Relaxed structures from a DFT study of the reaction PH3(g) → PH2* + H* (dissociative adsorption) at the two atoms of one dimer (bare As and bare As) on clean GaAs(001)-β2(2×4)

They can include metastable forms and reference structures, such as a clean host or a free molecule. Learned potentials proposed many of the starting structures, and made any amorphous part.

A slab (As56Ga44H27P), relaxed in r2SCAN+rVV10 with the first 56 atoms held:
128
Lattice="15.9741 0 0 0 15.9741 0 0 0 25" pbc="T T F"
H 0.833 0 6
H 3.16 0 6
H 7.154 0 6
H 8.82 0 6
H 11.147 0 6
H 15.141 0 6
H 3.16 3.994 6
H 4.827 3.994 6
H 7.154 3.994 6
H 11.147 3.994 6
H 12.814 3.994 6
H 15.141 3.994 6
H 0.833 7.987 6
H 3.16 7.987 6
H 7.154 7.987 6
H 8.82 7.987 6
H 11.147 7.987 6
H 15.141 7.987 6
H 3.16 11.981 6
H 4.827 11.981 6
H 7.154 11.981 6
H 11.147 11.981 6
H 12.814 11.981 6
H 15.141 11.981 6
As 1.997 0 6.994
As 5.99 0 6.994
As 9.984 0 6.994
As 13.977 0 6.994
As 1.997 3.994 6.994
As 5.99 3.994 6.994
As 9.984 3.994 6.994
As 13.977 3.994 6.994
As 1.997 7.987 6.994
As 5.99 7.987 6.994
As 9.984 7.987 6.994
As 13.977 7.987 6.994
As 1.997 11.981 6.994
As 5.99 11.981 6.994
As 9.984 11.981 6.994
As 13.977 11.981 6.994
Ga 1.997 1.997 8.406
Ga 5.99 1.997 8.406
Ga 9.984 1.997 8.406
Ga 13.977 1.997 8.406
Ga 1.997 5.99 8.406
Ga 5.99 5.99 8.406
Ga 9.984 5.99 8.406
Ga 13.977 5.99 8.406
Ga 1.997 9.984 8.406
Ga 5.99 9.984 8.406
Ga 9.984 9.984 8.406
Ga 13.977 9.984 8.406
Ga 1.997 13.977 8.406
Ga 5.99 13.977 8.406
Ga 9.984 13.977 8.406
Ga 13.977 13.977 8.406
As 4.015 2.008 9.808
As 11.971 1.961 9.762
As 0.048 2.078 9.762
As 8.005 2.074 9.806
As 8.005 5.906 9.807
As 4.016 5.972 9.812
As 4.015 9.995 9.807
As 11.971 9.951 9.762
As 0.046 10.067 9.757
As 8.005 10.061 9.805
As 8.005 13.894 9.807
As 4.016 13.976 9.813
As 12.046 5.996 9.905
As 15.955 5.956 9.894
As 15.955 13.939 9.895
As 12.048 13.977 9.908
Ga 8.053 7.984 11.075
Ga 8.05 15.97 11.078
Ga 4.072 0.009 11.167
Ga 12.322 0.073 11.237
Ga 15.814 0.101 11.165
Ga 4.077 7.985 11.15
Ga 12.329 8.064 11.236
Ga 15.785 8.096 11.156
Ga 12.182 3.892 11.264
Ga 4.099 3.984 11.294
Ga 12.2 11.875 11.275
Ga 15.922 11.911 11.349
Ga 4.102 11.983 11.28
Ga 8.049 11.976 11.349
Ga 15.945 3.932 11.351
Ga 8.042 3.988 11.351
As 10.145 0.001 12.431
As 1.948 8.007 12.441
As 10.144 7.989 12.428
As 1.961 0.023 12.451
As 6.083 7.981 12.467
As 6.086 15.971 12.472
As 14.085 0.746 12.803
As 14.03 3.284 12.784
As 2.097 3.986 12.757
As 10.077 3.979 12.776
As 14.079 8.725 12.816
As 14.037 11.263 12.814
As 2.092 11.979 12.759
As 6.06 11.974 12.844
As 10.082 11.966 12.775
As 6.059 3.979 12.85
Ga 9.463 1.843 13.825
Ga 2.652 6.142 13.785
Ga 9.465 6.129 13.802
Ga 2.681 9.841 13.815
Ga 9.457 9.831 13.821
Ga 2.676 14.13 13.793
Ga 9.468 14.112 13.804
Ga 2.444 1.851 13.975
Ga 6.074 1.781 14.119
Ga 6.069 6.179 14.095
Ga 6.074 9.775 14.104
Ga 6.075 14.172 14.103
H 15.189 2.364 15.336
As 8.033 1.241 15.624
As 4.149 1.255 15.602
P 0.519 1.878 15.567
As 4.11 6.722 15.583
As 8.018 6.718 15.606
As 4.125 9.229 15.608
As 8.017 9.228 15.621
As 4.12 14.72 15.599
As 8.029 14.703 15.611
H 0.239 0.631 16.156
H 0.866 2.605 16.724
